Relaxed point defects in Zn2GeO4 (R-3)

Each is one defect in a periodic cell, named by the atoms that it adds and removes. Nearby atoms may have rearranged, and its site needn't be the most stable one. Unless it was free, the lattice is the bulk crystal's, which may come from another functional.

O in place of one Ge atom (Ge11O49Zn24, charge -3, atomic moments summing to 0.9 μB), loosely relaxed in r2SCAN:
84
Lattice="7.1244 -4.1133 6.3435 -7.1244 -4.1133 6.3435 0 -8.2266 -6.3435" pbc="T T T"
O -2.197 -9.643 -2.525
O 2.273 -9.211 -2.495
O -0.146 -5.672 -2.481
O 0.169 -2.588 -0.982
O 4.818 -11.294 -0.905
O -4.979 -10.887 -0.896
Zn -1.748 -10.469 -0.837
Zn 2.827 -8.381 -0.796
Zn -1.251 -5.543 -0.819
O 0.213 -10.782 -0.723
O -2.181 -7.273 -0.693
O -4.683 -8.053 0.729
O -0.178 -5.199 0.68
Zn 0.69 -3.476 0.696
Zn 4.241 -12.042 0.79
Ge 1.184 -10.814 0.756
Zn -5.293 -9.909 0.779
O -2.387 -9.618 0.791
O 2.208 -9.362 0.759
Ge -2.918 -7.914 0.766
O 2.299 -12.175 0.867
O 2.471 -4.259 1.154
O 2.409 -5.455 1.811
O 0.175 -10.843 2.204
O -2.376 -7.045 2.212
Ge -4.259 -12.59 2.34
O 4.883 -8.357 2.307
Zn 5.42 -6.496 2.31
Zn -1.113 -5.486 2.279
Zn -1.215 -13.796 2.382
O 4.883 -11.103 2.357
O -4.855 -10.908 2.361
Zn -1.763 -10.557 2.36
Ge 6.013 -9.725 2.381
O -2.452 -4.003 2.402
O 0.003 -2.66 2.37
Ge -1.757 -2.372 2.4
O -2.489 -12.355 2.45
Zn 2.999 -8.895 2.46
O 1.993 -7.698 3.58
O -0.114 -14.013 3.946
Zn -2.873 -7.872 3.917
Ge -5.927 -6.71 3.915
O 4.9 -5.489 3.889
O -4.867 -5.279 3.855
Zn 1.173 -2.586 3.891
Ge 1.654 -14.18 3.961
O 2.24 -12.536 3.952
Zn 4.025 -11.805 3.975
Zn 1.045 -10.952 3.98
O -1.967 -9.585 4.004
O -4.805 -8.074 4.006
Zn 1.77 -5.844 3.96
Ge 4.229 -3.852 3.968
Zn -5.29 -9.975 4.082
O -0.239 -5.53 4.064
O 2.468 -4.021 4.086
O 2.754 -9.985 4.165
Ge 2.748 -8.36 5.176
O 4.548 -8.27 5.291
O -4.052 -10.588 5.395
O -0.163 -10.99 5.452
Ge -2.047 -10.639 5.473
O -2.373 -6.877 5.522
Zn 5.248 -6.503 5.524
Ge -1.248 -5.49 5.512
O -2.337 -4.101 5.548
Zn -1.108 -13.806 5.577
O -2.353 -12.401 5.611
Zn -4.273 -4.523 5.559
O 2.553 -6.587 5.707
O 2.142 -9.12 6.742
Zn 1.039 -10.737 6.93
O -1.926 -9.668 6.984
O -0.293 -5.595 7.004
Zn -2.754 -7.938 7.092
Zn 1.667 -5.8 7.149
O 4.988 -5.618 7.246
O -0.133 -13.919 7.256
O -4.72 -5.287 7.268
Zn 2.795 -8.541 8.476
O 0.266 -10.824 8.756
O -2.388 -7.139 8.834
O 2.054 -6.752 8.793

O in place of one Ge atom (Ge11O49Zn24, charge +1, atomic moments summing to 0.8 μB), loosely relaxed in r2SCAN:
84
Lattice="7.1244 -4.1133 6.3435 -7.1244 -4.1133 6.3435 0 -8.2266 -6.3435" pbc="T T T"
O -2.196 -9.761 -2.478
O 2.397 -9.341 -2.504
O -0.203 -5.612 -2.518
O 0.197 -2.577 -0.962
O 4.725 -11.245 -0.932
O -4.959 -10.835 -0.916
O 2.494 -6.699 -0.92
Zn -1.162 -5.583 -0.863
Zn -1.696 -10.57 -0.786
Zn 2.878 -8.58 -0.776
O 0.249 -10.818 -0.665
O -2.251 -7.172 -0.669
O 2.296 -12.32 0.799
Zn 4.217 -12.02 0.797
Ge 1.235 -10.909 0.799
Zn -5.361 -9.96 0.767
O -2.241 -9.617 0.801
O 2.377 -9.545 0.791
O -4.611 -8.165 0.829
Ge -2.858 -7.959 0.797
O 1.418 -5.361 0.773
O 0.037 -5.137 0.775
Zn 0.972 -2.431 0.775
O 2.092 -4.216 0.889
O -2.268 -7.114 2.243
O -4.879 -10.994 2.321
O 0.243 -10.849 2.262
O -2.329 -4.042 2.33
Zn -1.2 -13.871 2.41
Ge -4.192 -12.629 2.373
O -2.445 -12.392 2.362
O 4.854 -11.104 2.382
Zn -1.707 -10.593 2.377
Ge 5.922 -9.686 2.356
Zn 2.915 -8.58 2.382
O 4.83 -8.297 2.377
Zn 5.477 -6.468 2.383
Zn -1.131 -5.544 2.447
Zn -4.236 -4.415 2.378
O 0.034 -2.56 2.418
Ge -1.735 -2.377 2.388
O 1.749 -7.044 2.47
Zn -5.394 -9.996 3.885
Zn -2.865 -7.911 3.936
Ge -5.876 -6.759 3.95
O 4.824 -5.511 3.931
O 2.415 -4.113 3.927
Ge 1.71 -14.063 3.964
O -0.057 -13.871 3.955
O 2.356 -12.419 4.015
Zn 4.247 -12.028 3.967
Zn 1.161 -10.889 3.978
O -4.796 -8.151 4.018
Zn 1.713 -5.9 3.993
O -4.793 -5.359 3.958
Ge 4.166 -3.863 3.962
Zn 1.163 -2.628 3.979
O -2.143 -9.737 4.079
O 2.439 -9.388 4.107
O -0.242 -5.618 4.146
Zn -1.147 -13.823 5.546
O -2.339 -12.299 5.531
Ge -1.724 -10.646 5.543
Zn 5.353 -6.445 5.528
Zn -4.23 -4.423 5.548
O 0.047 -10.846 5.558
Ge 2.939 -8.503 5.557
O 4.696 -8.269 5.572
O -2.391 -6.973 5.565
O 2.296 -6.851 5.572
Ge -1.26 -5.589 5.594
O -2.31 -4.177 5.562
O -2.145 -9.776 7.03
O 2.394 -9.311 7.025
O -0.276 -5.721 7.05
Zn 1.195 -10.858 7.105
Zn -2.823 -7.997 7.12
Zn 1.674 -5.929 7.147
O -0.195 -13.823 7.248
O 4.981 -5.611 7.251
O -4.71 -5.273 7.25
O 0.28 -10.832 8.821
O -2.47 -7.167 8.809
O 2.176 -6.706 8.844

Zn in place of one O atom (Ge12O47Zn25, charge +2), loosely relaxed in r2SCAN:
84
Lattice="7.1244 -4.1133 6.3435 -7.1244 -4.1133 6.3435 0 -8.2266 -6.3435" pbc="T T T"
O -0.32 -5.635 -2.488
O -2.24 -9.79 -2.44
O 2.379 -9.293 -2.396
Zn 1.608 -5.917 -2.39
Zn 1.161 -10.824 -2.332
O 0.114 -2.499 -0.972
O 4.699 -11.242 -0.946
O -5.03 -10.927 -0.864
O 0.217 -10.943 -0.672
Zn -1.703 -10.549 -0.75
Zn 2.778 -8.401 -0.686
Zn -1.168 -5.618 -0.735
O -2.393 -7.156 -0.636
O 2.153 -6.565 -0.647
O 2.291 -12.349 0.671
Zn 4.222 -12.057 0.791
Ge 1.216 -10.945 0.788
Zn -5.467 -9.989 0.798
O -2.222 -9.6 0.835
O 2.233 -9.502 0.815
Ge -2.914 -7.968 0.843
Ge 1.817 -5.539 0.788
O 0.011 -5.374 0.778
Zn 0.67 -2.154 0.758
O -4.663 -8.224 0.894
Zn 2.999 -3.444 1.35
O 0.198 -11.078 2.236
O 2.137 -6.63 2.2
O -2.371 -7.112 2.301
Zn -1.113 -5.59 2.328
Zn -1.151 -13.698 2.424
O -2.483 -12.349 2.407
O 4.74 -11.126 2.392
O -4.997 -11.047 2.362
Zn -1.697 -10.543 2.413
Ge 5.817 -9.713 2.392
Zn 2.784 -8.465 2.363
O 4.737 -8.311 2.363
Zn 5.438 -6.538 2.401
Zn -4.276 -4.472 2.386
O -2.375 -4.081 2.429
Ge -1.788 -2.423 2.438
Ge -4.22 -12.622 2.465
O 0.002 -2.519 2.458
O 2.488 -3.992 3.589
Zn 1.181 -10.945 3.934
Zn 1.747 -5.844 3.922
O 4.835 -5.508 3.932
Ge 4.242 -3.852 3.927
Ge 1.668 -14.137 4.007
O -0.107 -13.942 3.994
O 2.329 -12.502 4.018
Zn 4.218 -12.054 4.005
Zn -2.952 -7.932 3.997
Ge -5.911 -6.77 3.977
O -4.767 -5.411 4.013
O -2.085 -9.707 4.118
O 2.259 -9.31 4.056
O -4.875 -8.191 4.103
O -0.208 -5.543 4.098
O 0.088 -11.014 5.524
Ge -1.646 -10.654 5.543
Ge 2.84 -8.502 5.519
O 2.291 -6.799 5.509
Zn 5.225 -6.526 5.524
Ge -1.255 -5.576 5.508
Zn -1.222 -13.767 5.579
O -2.419 -12.231 5.603
O 4.596 -8.33 5.555
O -2.338 -6.997 5.586
Zn -4.208 -4.476 5.6
O -2.295 -4.183 5.726
O -1.86 -9.68 7.034
O 2.21 -9.228 7.005
O -0.334 -6.065 7.026
Zn 1.175 -10.901 7.12
Zn -1.334 -7.869 7.081
Zn 1.7 -5.954 7.15
O -0.292 -13.871 7.281
O 5.005 -5.65 7.27
O -4.661 -5.471 7.384
O -2.387 -7.19 8.707
O 0.267 -10.804 8.84
O 2.102 -6.759 8.859

Zn in place of one O atom (Ge12O47Zn25, charge +4), loosely relaxed in r2SCAN:
84
Lattice="7.1244 -4.1133 6.3435 -7.1244 -4.1133 6.3435 0 -8.2266 -6.3435" pbc="T T T"
O -0.21 -5.587 -2.562
O -2.086 -9.744 -2.468
O 2.221 -9.247 -2.503
Zn -2.746 -7.922 -2.403
Zn -1.367 -5.476 -1.098
O 0.125 -2.758 -0.955
O 4.731 -11.194 -0.922
O -4.76 -10.776 -0.895
Zn -1.905 -10.68 -0.775
Zn 2.913 -8.652 -0.806
O 0.172 -10.482 -0.658
O 1.826 -6.837 -0.611
O -1.632 -7.354 -0.517
Zn 0.093 -8.437 -0.183
O 2.326 -12.14 0.705
O -4.453 -8.109 0.704
Ge 2.592 -5.91 0.735
O 2.286 -4.193 0.689
Zn 4.277 -11.988 0.787
Ge 1.127 -10.886 0.846
Zn -5.305 -9.91 0.781
O -1.95 -9.559 0.84
O 1.879 -9.221 0.809
Zn 0.979 -2.709 0.767
Ge -2.718 -7.954 0.881
O 2.165 -6.711 2.233
O -4.871 -10.989 2.32
O 0.202 -10.942 2.341
Ge 5.952 -9.633 2.286
O 4.784 -8.304 2.332
O -2.51 -3.996 2.292
Ge -4.224 -12.641 2.372
O -2.477 -12.423 2.355
O 4.885 -11.059 2.372
Zn 2.858 -8.567 2.432
O -2.192 -7.144 2.355
Zn 5.401 -6.452 2.39
O -0.032 -2.8 2.38
Ge -1.77 -2.389 2.366
Zn -1.076 -13.788 2.471
Zn -1.744 -10.641 2.454
Zn -1.428 -5.425 2.747
Zn -5.399 -10.037 3.937
O -4.804 -8.187 3.937
Ge -5.957 -6.836 3.948
Zn 1.763 -5.829 3.93
O 4.816 -5.482 3.941
O 2.449 -4.016 3.888
Zn 1.107 -2.642 3.941
Ge 1.832 -13.961 4.018
O 0.074 -13.73 4.015
O -4.932 -5.38 3.979
Ge 4.205 -3.814 3.959
O 2.481 -12.308 4.104
Zn 1.136 -10.881 4.066
O -2.321 -9.811 4.121
O 2.354 -9.329 4.138
Zn -2.884 -7.925 4.069
O -0.18 -5.564 4.152
Zn -1.094 -13.853 5.523
O -2.373 -12.368 5.505
Zn 5.322 -6.426 5.537
O -2.35 -4.282 5.488
O -0.042 -10.769 5.643
Ge -1.799 -10.701 5.552
Ge 2.802 -8.436 5.601
O 4.579 -8.248 5.648
O -2.185 -7.033 5.643
O 2.237 -6.767 5.555
Ge -1.154 -5.585 5.639
Zn -4.303 -4.471 5.553
O -2.673 -9.99 6.993
Zn 1.201 -10.897 7.147
O 2.259 -9.26 7.055
Zn 1.76 -5.794 7.149
O -0.174 -5.409 7.084
O -0.127 -13.746 7.211
Zn -3.258 -7.204 7.222
O 4.965 -5.582 7.256
O -4.639 -5.445 7.282
O 0.199 -10.903 8.807
Zn 2.676 -8.457 8.762
O -2.311 -7.095 8.868
O 2.256 -6.555 8.857

Zn in place of one O atom (Ge12O47Zn25, charge -2), loosely relaxed in r2SCAN:
84
Lattice="7.1244 -4.1133 6.3435 -7.1244 -4.1133 6.3435 0 -8.2266 -6.3435" pbc="T T T"
O -2.128 -9.789 -2.513
O 2.375 -9.237 -2.454
O -0.296 -5.584 -2.441
Zn 1.645 -5.869 -2.291
O 4.752 -11.183 -0.943
O -5.021 -10.854 -0.911
O 0.235 -2.525 -0.941
Zn -1.681 -10.561 -0.787
O 0.267 -10.791 -0.684
Zn 2.795 -8.421 -0.717
O -2.314 -7.173 -0.713
Zn -1.15 -5.574 -0.659
O 1.874 -6.71 -0.559
O -4.701 -8.167 0.743
Ge -2.95 -7.941 0.749
O 2.233 -4.208 0.716
O 2.336 -12.337 0.754
Zn 4.264 -12.007 0.76
Ge 1.26 -10.937 0.773
Zn -5.415 -9.981 0.805
O -2.293 -9.603 0.784
O 2.368 -9.545 0.811
Zn 1.188 -2.592 0.758
Ge 1.411 -5.81 0.953
Zn -0.946 -5.584 2.043
O 0.225 -10.984 2.22
O -2.417 -7.008 2.178
O 2.509 -6.553 2.236
Zn -1.192 -13.838 2.315
O 4.796 -8.29 2.347
O -2.232 -4.082 2.285
Ge -1.662 -2.405 2.348
Ge -4.211 -12.554 2.404
O -2.456 -12.358 2.356
O 4.867 -11.121 2.364
O -4.895 -10.911 2.431
Zn -1.716 -10.568 2.364
Ge 5.895 -9.669 2.394
Zn 2.85 -8.48 2.382
Zn 5.341 -6.44 2.359
Zn -4.139 -4.443 2.359
O 0.108 -2.557 2.362
Zn 0.018 -8.162 2.529
Ge 1.67 -14.101 3.944
O -0.094 -13.839 3.923
O 2.372 -12.476 3.935
Zn 4.272 -12.072 3.931
Zn 1.188 -10.942 3.934
O -4.837 -8.155 3.9
Zn -2.918 -7.853 3.892
Ge -5.909 -6.743 3.928
Zn 1.75 -5.865 3.917
O -4.764 -5.377 3.939
Ge 4.2 -3.806 3.942
O -0.233 -5.596 3.983
O 4.909 -5.433 3.953
O 2.448 -4.044 3.987
Zn 1.198 -2.575 3.952
O -2.17 -9.69 4.058
O 2.436 -9.416 4.069
Zn -1.192 -13.717 5.537
O -2.417 -12.187 5.533
O 0.061 -10.891 5.502
Ge -1.689 -10.573 5.525
Ge 2.924 -8.509 5.518
O 4.673 -8.24 5.519
O -2.356 -6.958 5.511
O 2.196 -6.884 5.503
Zn 5.405 -6.441 5.52
Ge -1.231 -5.578 5.456
Zn -4.226 -4.422 5.539
O -2.299 -4.167 5.493
O -0.261 -5.647 6.942
O -2.013 -9.653 6.993
O 2.384 -9.305 7.005
Zn 1.134 -10.821 7.119
Zn -2.993 -7.961 7.086
Zn 1.682 -5.942 7.114
O 4.977 -5.619 7.24
O -0.238 -13.8 7.255
O -4.745 -5.16 7.273
O 0.211 -10.771 8.821
O -2.454 -7.117 8.777
O 2.127 -6.766 8.822

Zn in place of one O atom (Ge12O47Zn25, charge +3, atomic moments summing to 0.6 μB), loosely relaxed in r2SCAN:
84
Lattice="7.1244 -4.1133 6.3435 -7.1244 -4.1133 6.3435 0 -8.2266 -6.3435" pbc="T T T"
O -2.147 -9.769 -2.486
O 2.232 -9.275 -2.479
O -0.223 -5.613 -2.507
Zn -2.751 -7.923 -2.378
Zn -1.356 -5.517 -0.991
O 0.149 -2.693 -0.953
O 4.652 -11.122 -0.906
O -4.859 -10.806 -0.903
Zn -1.856 -10.635 -0.776
Zn 3.071 -8.844 -0.808
O 0.181 -10.337 -0.62
O -1.7 -7.422 -0.556
O 1.883 -6.883 -0.626
Zn 0.295 -8.224 -0.381
O 2.269 -12.144 0.697
O -4.518 -8.085 0.702
Ge 2.597 -5.931 0.742
O 2.276 -4.214 0.69
Zn 4.219 -11.972 0.817
Zn -5.266 -9.91 0.796
O 2.086 -9.286 0.827
Ge -2.762 -8.009 0.848
Zn 0.992 -2.716 0.77
Ge 1.139 -10.818 0.867
O -2.295 -9.713 0.865
O 2.19 -6.732 2.247
O -4.93 -11.035 2.33
O 0.183 -10.853 2.345
Ge 5.962 -9.64 2.329
O -2.188 -7.219 2.324
O -2.465 -4.02 2.255
Ge -4.234 -12.663 2.383
O -2.49 -12.447 2.409
O 4.855 -11.039 2.386
O 4.832 -8.277 2.353
Zn 5.412 -6.42 2.418
O -0.027 -2.728 2.379
Ge -1.779 -2.39 2.354
Zn -1.094 -13.804 2.453
Zn -1.776 -10.655 2.467
Zn 2.916 -8.583 2.469
Zn -1.394 -5.505 2.628
Zn -5.404 -10.045 3.935
O -4.824 -8.194 3.928
Zn 1.737 -5.832 3.915
O 2.414 -4.012 3.906
Ge 1.814 -13.974 4.002
O 0.052 -13.733 3.994
Zn -2.9 -7.942 4.034
Ge -5.936 -6.813 3.95
O -4.861 -5.393 3.986
O 4.824 -5.436 3.963
Ge 4.165 -3.788 3.976
Zn 1.066 -2.642 3.97
O 2.458 -12.321 4.067
Zn 1.139 -10.869 4.064
O -2.362 -9.827 4.132
O -0.205 -5.542 4.113
O 2.385 -9.342 4.157
O -2.281 -12.366 5.528
O 2.213 -6.764 5.544
Zn 5.348 -6.396 5.543
O -2.332 -4.246 5.49
Zn -1.034 -13.88 5.556
Ge -1.776 -10.685 5.55
O -0.022 -10.663 5.647
Ge 2.83 -8.417 5.601
O 4.603 -8.214 5.601
O -2.213 -7.035 5.606
Ge -1.181 -5.586 5.599
Zn -4.278 -4.454 5.572
O -2.668 -9.992 6.997
Zn 1.206 -10.849 7.145
O 2.302 -9.238 7.06
Zn 1.726 -5.794 7.138
O -0.214 -5.471 7.062
Zn -3.248 -7.248 7.204
O -0.113 -13.778 7.254
O 4.945 -5.562 7.255
O -4.622 -5.457 7.282
O 0.214 -10.831 8.814
Zn 2.717 -8.46 8.773
O 2.23 -6.573 8.841
O -2.342 -7.104 8.87

Zn in place of one Ge atom (Ge11O48Zn25, charge -2), relaxed in r2SCAN:
84
Lattice="7.1244 -4.1133 6.3435 -7.1244 -4.1133 6.3435 0 -8.2266 -6.3435" pbc="T T T"
O -2.172 -9.739 -2.473
O 2.418 -9.358 -2.526
O -0.259 -5.652 -2.48
O 4.812 -11.269 -0.897
O -4.961 -10.82 -0.932
O 0.198 -2.549 -0.922
Zn -1.705 -10.548 -0.776
Zn 2.844 -8.512 -0.801
O 2.373 -6.702 -0.783
O 0.246 -10.801 -0.698
O -2.377 -7.132 -0.675
Zn -1.143 -5.562 -0.732
O 2.279 -12.326 0.831
Zn 4.197 -12.022 0.784
Ge 1.225 -10.908 0.771
Zn -5.366 -9.989 0.794
O -2.271 -9.574 0.797
O 2.385 -9.571 0.774
O -4.687 -8.169 0.757
Ge -2.937 -7.919 0.802
Zn 1.804 -5.831 0.825
O -0.096 -5.412 0.792
Zn 1.157 -2.73 0.792
O 2.46 -4.031 0.876
O 0.205 -10.828 2.22
O -2.479 -12.365 2.331
O 4.83 -8.363 2.307
O -2.409 -7.093 2.276
Zn -1.12 -5.55 2.335
Zn -1.196 -13.806 2.389
Ge -4.241 -12.582 2.368
O 4.869 -11.158 2.372
O -4.852 -10.917 2.392
Zn -1.754 -10.568 2.374
Ge 5.927 -9.73 2.377
Zn 2.867 -8.578 2.386
O 2.384 -6.773 2.399
Zn 5.288 -6.497 2.388
Zn -4.248 -4.43 2.375
O 0.037 -2.511 2.383
Ge -1.724 -2.384 2.397
O -2.373 -4.021 2.451
Ge 1.689 -14.067 3.946
O 2.354 -12.435 3.919
Zn 1.116 -10.933 3.946
O -4.86 -8.14 3.892
Zn 1.753 -5.898 3.913
Zn 1.185 -2.66 3.917
O -0.064 -13.798 3.96
Zn 4.24 -12.02 3.975
Zn -5.436 -10.005 4.039
Zn -2.94 -7.913 3.987
Ge -5.947 -6.752 3.954
O 4.881 -5.501 3.987
O -4.839 -5.356 3.962
Ge 4.222 -3.856 3.979
O -2.097 -9.702 4.078
O 2.4 -9.457 4.097
O -0.2 -5.518 4.083
O 2.477 -4.077 4.116
O -2.335 -12.295 5.508
O 0.042 -10.91 5.53
Ge -1.732 -10.638 5.544
Ge 2.881 -8.534 5.528
O 4.62 -8.258 5.486
O -2.254 -6.965 5.522
Ge -1.216 -5.533 5.525
Zn -1.144 -13.803 5.569
O 2.13 -6.928 5.554
Zn 5.379 -6.479 5.573
Zn -4.252 -4.439 5.556
O -2.326 -4.155 5.563
O -2.001 -9.715 7.019
O 2.376 -9.341 7.024
O -0.271 -5.58 7.022
Zn 1.108 -10.852 7.134
Zn -2.837 -7.926 7.128
Zn 1.656 -5.93 7.114
O -4.866 -5.119 7.25
O -0.191 -13.901 7.261
O 4.875 -5.655 7.271
O 0.185 -10.795 8.837
O 2.076 -6.746 8.825
O -2.285 -7.182 8.873

Zn in place of one Ge atom (Ge11O48Zn25, charge -1, atomic moments summing to 0.9 μB), relaxed in r2SCAN:
84
Lattice="7.1244 -4.1133 6.3435 -7.1244 -4.1133 6.3435 0 -8.2266 -6.3435" pbc="T T T"
O -2.168 -9.747 -2.479
O 2.405 -9.338 -2.51
O -0.267 -5.632 -2.5
Zn 1.665 -5.906 -2.332
O 4.759 -11.242 -0.905
O -4.966 -10.826 -0.921
O 0.215 -2.545 -0.91
Zn -1.705 -10.564 -0.783
Zn 2.842 -8.538 -0.774
Zn -1.155 -5.569 -0.763
O 0.243 -10.819 -0.681
O -2.371 -7.141 -0.672
O 2.139 -6.787 -0.747
O 2.29 -12.327 0.799
Zn 4.212 -12.028 0.791
Ge 1.225 -10.918 0.787
Zn -5.385 -9.989 0.795
O -2.265 -9.596 0.794
O 2.365 -9.564 0.801
O -4.673 -8.179 0.809
Ge -2.921 -7.941 0.8
Zn 1.762 -5.808 0.808
O -0.101 -5.358 0.765
Zn 1.141 -2.696 0.808
O 2.441 -4.048 0.851
O 0.211 -10.863 2.24
O -2.475 -12.367 2.337
O 4.828 -8.33 2.309
O -2.368 -7.107 2.264
Zn -1.118 -5.546 2.331
Zn -1.18 -13.798 2.381
Ge -4.231 -12.59 2.375
O 4.849 -11.134 2.373
O -4.863 -10.929 2.395
Zn -1.74 -10.571 2.38
Ge 5.911 -9.711 2.362
Zn 2.88 -8.55 2.381
O 2.337 -6.743 2.354
Zn 5.361 -6.484 2.398
Zn -4.247 -4.426 2.379
O -2.364 -4.027 2.406
O 0.046 -2.536 2.396
Ge -1.718 -2.387 2.391
O 2.361 -12.435 3.949
Zn 1.755 -5.891 3.926
Ge 1.688 -14.065 3.959
O -0.068 -13.797 3.963
Zn 4.252 -12.028 3.97
Zn 1.15 -10.918 3.954
O -4.835 -8.166 3.997
Zn -2.908 -7.909 3.966
Ge -5.918 -6.768 3.972
O 4.887 -5.49 3.982
O -4.808 -5.378 3.96
O 2.467 -4.071 4.001
Ge 4.218 -3.849 3.969
Zn 1.177 -2.634 3.952
O -2.135 -9.724 4.088
O 2.387 -9.405 4.085
O -0.208 -5.578 4.073
O -2.364 -12.265 5.519
O 0.062 -10.89 5.542
Ge 2.894 -8.515 5.529
O 4.636 -8.255 5.476
O -2.274 -6.98 5.537
O 2.174 -6.894 5.548
Ge -1.216 -5.555 5.525
O -2.318 -4.173 5.534
Zn -1.175 -13.791 5.55
Ge -1.701 -10.63 5.551
Zn 5.391 -6.473 5.565
Zn -4.245 -4.436 5.553
O -2.051 -9.728 7.024
O 2.376 -9.322 7.018
O -0.264 -5.604 7.013
Zn 1.146 -10.851 7.139
Zn -2.82 -7.919 7.142
Zn 1.668 -5.93 7.127
O -0.212 -13.88 7.243
O 4.909 -5.645 7.265
O -4.827 -5.154 7.254
O 0.226 -10.826 8.847
O 2.09 -6.739 8.838
O -2.294 -7.167 8.862

Ge in place of one O atom (Ge13O47Zn24, charge +2), loosely relaxed in r2SCAN:
84
Lattice="7.1244 -4.1133 6.3435 -7.1244 -4.1133 6.3435 0 -8.2266 -6.3435" pbc="T T T"
O -2.014 -9.575 -2.486
O 2.367 -9.266 -2.491
O -0.259 -5.783 -2.397
Zn 1.7 -5.942 -2.243
O 4.717 -11.179 -0.953
O -4.907 -10.806 -0.935
O 0.21 -2.548 -0.93
Zn -1.687 -10.596 -0.834
Zn 2.849 -8.496 -0.753
O 0.251 -10.832 -0.707
O -2.385 -7.148 -0.621
Zn -1.102 -5.675 -0.629
O 2.101 -6.709 -0.504
O 2.312 -12.268 0.788
Zn 4.218 -11.915 0.768
Ge 1.187 -10.909 0.787
Zn -5.375 -10.027 0.815
O -2.254 -9.672 0.767
O 2.233 -9.459 0.823
Ge -2.95 -8.046 0.777
O 2.253 -4.197 0.753
Zn 1.18 -2.592 0.758
O -4.685 -8.184 0.889
O -0.056 -5.969 1.112
Ge 1.923 -5.928 1.107
O 0.193 -10.89 2.25
O -2.442 -12.437 2.269
O -2.226 -7.274 2.271
O -2.432 -3.823 2.298
Ge -1.749 -2.188 2.347
Ge -4.196 -12.582 2.378
O -4.806 -10.916 2.447
O 4.63 -10.875 2.393
Zn -1.76 -10.64 2.39
Ge 5.988 -9.665 2.437
Zn 3.221 -9.138 2.407
O 4.921 -8.244 2.431
Zn -0.763 -4.697 2.427
Zn -4.298 -4.353 2.392
O -0.006 -2.784 2.37
Ge -0.334 -7.493 2.473
Zn 2.081 -5.968 3.709
Ge 1.696 -14.038 3.95
O -0.069 -13.844 3.943
O -4.905 -8.191 3.946
O -0.228 -5.931 3.895
O 4.721 -5.518 3.948
O -4.746 -5.396 3.948
O 2.427 -4.067 3.905
Ge 4.189 -3.811 3.946
O 2.336 -12.392 4.014
Zn 4.207 -11.949 3.983
Zn 1.095 -10.894 3.98
Zn -3.027 -7.984 3.997
Ge -5.909 -6.74 3.958
Zn 1.2 -2.569 3.952
O -2.157 -9.75 4.082
O 2.41 -9.392 4.121
O -2.219 -4.233 5.284
O 2.341 -6.838 5.418
Ge -1.215 -5.678 5.445
O -2.368 -12.272 5.544
Ge 2.992 -8.501 5.542
O -2.335 -7.035 5.518
Zn 5.386 -6.448 5.517
Zn -4.178 -4.414 5.522
Zn -1.145 -13.778 5.552
O 0.035 -10.833 5.587
Ge -1.728 -10.626 5.568
O 4.757 -8.297 5.61
O -0.232 -5.679 6.902
O -2.251 -9.76 7.019
O 2.373 -9.24 7.018
Zn 1.72 -5.887 7.017
Zn 1.197 -10.799 7.122
Zn -2.964 -7.915 7.122
O 5.095 -5.435 7.198
O -4.779 -5.152 7.241
O -0.209 -13.936 7.288
Zn -1.664 -10.493 8.715
Zn -1.131 -5.645 8.664
O 0.256 -10.751 8.825
O -2.357 -7.176 8.803
O 2.153 -6.626 8.788

Ge in place of one O atom (Ge13O47Zn24, charge +4), loosely relaxed in r2SCAN:
84
Lattice="7.1244 -4.1133 6.3435 -7.1244 -4.1133 6.3435 0 -8.2266 -6.3435" pbc="T T T"
O -2.186 -9.692 -2.524
O 2.323 -9.341 -2.515
O -0.181 -5.603 -2.529
Zn -1.412 -5.5 -1.112
O 4.67 -11.147 -0.918
O -4.827 -10.775 -0.921
O 0.172 -2.707 -0.947
Zn -1.927 -10.551 -0.831
Zn 2.921 -8.682 -0.816
O -2.242 -7.159 -0.659
O 2.124 -6.812 -0.638
O 0.188 -10.503 -0.528
O 2.434 -12.386 0.822
Zn 4.361 -11.969 0.8
Ge 1.201 -11.199 0.816
Zn -5.333 -9.986 0.795
O -2.077 -9.487 0.813
O 2.106 -9.522 0.814
Ge 0.174 -8.756 0.795
O -4.613 -8.175 0.821
Ge -2.894 -7.865 0.83
Ge 2.698 -5.902 0.76
O 2.304 -4.198 0.811
Zn 0.993 -2.711 0.784
O 0.175 -10.551 2.165
O 2.244 -6.798 2.213
O -2.469 -3.967 2.232
O -2.466 -12.417 2.286
Ge 5.987 -9.651 2.318
O 4.888 -8.263 2.313
O -2.242 -7.129 2.31
Zn -1.11 -13.807 2.414
Ge -4.213 -12.678 2.362
O -4.848 -11.022 2.35
O 4.808 -10.986 2.388
Zn -1.909 -10.607 2.422
Zn 3.011 -8.67 2.409
Zn 5.458 -6.409 2.427
O -0.013 -2.714 2.408
Ge -1.756 -2.35 2.354
Zn -1.434 -5.44 2.686
O 2.314 -12.337 3.94
Zn 4.212 -11.973 3.943
Zn 1.763 -5.877 3.88
O 4.804 -5.433 3.938
Ge 1.735 -14.012 3.977
O -0.02 -13.767 3.98
Zn 1.08 -10.833 4.012
Zn -5.362 -10.057 3.975
O -4.769 -8.201 4.011
Ge -5.899 -6.838 3.966
O -4.799 -5.436 3.984
O 2.399 -4.04 3.997
Ge 4.151 -3.781 3.968
Zn 1.084 -2.619 3.98
O -2.253 -9.741 4.109
O 2.41 -9.397 4.092
Zn -2.855 -7.866 4.07
O -0.181 -5.482 4.106
Zn -1.121 -13.836 5.54
O -2.354 -12.325 5.477
Ge -1.784 -10.666 5.536
O 4.59 -8.166 5.544
O 2.069 -6.901 5.503
Zn 5.377 -6.377 5.51
Zn -4.294 -4.438 5.544
O -2.344 -4.173 5.457
O -0.025 -10.711 5.615
Ge 2.841 -8.489 5.554
O -2.108 -6.95 5.65
Ge -1.136 -5.456 5.604
O -2.577 -9.926 7.009
O 2.39 -9.348 7.022
O -0.121 -5.162 7.046
Zn 1.17 -10.877 7.133
Zn 1.742 -5.984 7.13
O -0.145 -13.849 7.213
Zn -3.242 -7.201 7.172
O 5.037 -5.553 7.228
O -4.628 -5.436 7.25
Zn 2.743 -8.534 8.745
O 0.251 -10.838 8.835
O -2.369 -7.073 8.863
O 2.106 -6.703 8.859
